Relaxed crystal structures

YIr2Si2 (P4/nmm), relaxed in r2SCAN+rVV10:
{"group": "P4/nmm", "origin": 2, "cell": {"a": 4.101, "c": 9.792}, "sites": [["Y", "2c", 0.25, 0.25, 0.2534], ["Ir", "2a", 0.75, 0.25, 0], ["Ir", "2c", 0.25, 0.25, 0.6284], ["Si", "2b", 0.75, 0.25, 0.5], ["Si", "2c", 0.25, 0.25, 0.8693]]}

ZrCu2Si2 (I4/mmm), relaxed in r2SCAN+rVV10:
{"group": "I4/mmm", "cell": {"a": 3.736, "c": 10.131}, "sites": [["Zr", "2a", 0, 0, 0], ["Cu", "4d", 0, 0.5, 0.25], ["Si", "4e", 0, 0, 0.3875]]}

Si2ON2 (Imm2), relaxed in r2SCAN+rVV10:
{"group": "Imm2", "cell": {"a": 8.786, "b": 2.889, "c": 4.656}, "sites": [["O", "2a", 0, 0, 0.953], ["Si", "4c", 0.1772, 0, 0.052], ["N", "4c", 0.2843, 0, 0.7403]]}

TiBe2Si2 (I4/mmm), relaxed in PBE:
{"group": "I4/mmm", "cell": {"a": 3.524, "c": 10.216}, "sites": [["Ti", "2a", 0, 0, 0], ["Be", "4d", 0, 0.5, 0.25], ["Si", "4e", 0, 0, 0.3879]]}

Si2ON2 (C2/c), relaxed in r2SCAN+rVV10:
{"group": "C2/c", "cell": {"a": 9.004, "b": 5.099, "c": 5.484, "beta": 94.82}, "sites": [["Si", "8f", 0.167, 0.3375, 0.3272], ["N", "8f", 0.207, 0.4209, 0.632], ["O", "4e", 0, 0.2287, 0.25]]}

NaOs2Si2 (I4/mmm), relaxed in r2SCAN+rVV10:
{"group": "I4/mmm", "cell": {"a": 4.048, "c": 9.921}, "sites": [["Na", "2a", 0, 0, 0], ["Os", "4d", 0, 0.5, 0.25], ["Si", "4e", 0, 0, 0.3767]]}

TiOs2Si2 (I4/mmm), relaxed in PBE:
{"group": "I4/mmm", "cell": {"a": 4.082, "c": 9.309}, "sites": [["Ti", "2a", 0, 0, 0], ["Os", "4d", 0, 0.5, 0.25], ["Si", "4e", 0, 0, 0.3774]]}

MgOs2Si2 (I4/mmm), relaxed in r2SCAN+rVV10:
{"group": "I4/mmm", "cell": {"a": 4.146, "c": 9.188}, "sites": [["Mg", "2a", 0, 0, 0], ["Os", "4d", 0, 0.5, 0.25], ["Si", "4e", 0, 0, 0.3732]]}
